Cu2ZnIn2Se5 (Cm)

Cu2ZnIn2Se5 was modelled from Cu2CdIn2Se5 (Cm; itself a constructed crystal) by replacing Cd by Zn.

Method
The geometry is from r2SCAN (our DFT code, 500 eV cutoff) under symmetry constraints. Single-point runs followed with the hybrid HSE06 (VASP). Values from PBEsol (our DFT code) follow a separate relaxation.

Computing times, on virtual CPUs of a shared AMD EPYC server
Method | k-points | One run
r2SCAN (our DFT code) | 6×5×6 | 3.1 min on 2 CPUs
PBEsol (our DFT code) | 6×5×6 | 2 min on 1 CPU
r2SCAN+D3(BJ)-ATM (our DFT code) | 6×5×6 | 3.3 min on 2 CPUs
r2SCAN0 (VASP) | 3×3×3 | not given
HSE06 (VASP) | 3×3×3 | not given
One run is the wall time to compute the 10-atom cell from scratch, at fixed geometry with those k-points, plus any analysis of its bands, orbitals and charges, which differs between methods.

Structure
The crystal is monoclinic (Cm). Its primitive cell in POSCAR format:
Cu2ZnIn2Se5
1.0
0.7755 -4.0305 0
-1.5273 -0.2939 -5.5483
10.0583 4.0251 0.0101
Cu Se Zn In
2 5 1 2
Direct
0.0051 0.9995 0.0102
0.8052 0.795 0.6104
0.9048 0.673 0.8097
0.7048 0.4668 0.4096
0.5086 0.2225 0.0172
0.3051 0.0157 0.6103
0.0972 0.8228 0.1944
0.5992 0.5826 0.1983
0.4081 0.3948 0.8163
0.2027 0.1785 0.4054

Stability
At 0 K, PBEsol finds no imaginary vibration at the zone centre.

Properties
Property | Method and value
Band gap (eV) | r2SCAN gives 0.00, HSE06 gives 0.77, PBEsol gives 0.00
Formation energy (eV/atom) | r2SCAN gives −0.604, PBEsol gives −0.448
Volume per atom (Å³) | r2SCAN gives 24.22, PBEsol gives 23.74
Bulk modulus (GPa) | r2SCAN gives 62, PBEsol gives 63
Shear modulus (GPa) | r2SCAN gives 24, PBEsol gives 24
Debye temperature from elasticity (K) | r2SCAN gives 241, PBEsol gives 236

It has no band gap in r2SCAN. r2SCAN0 typically makes a semiconductor's gap 0.7 eV too wide. The hybrid r2SCAN0 in the program VASP disagrees on the band gap, giving 1.59 eV.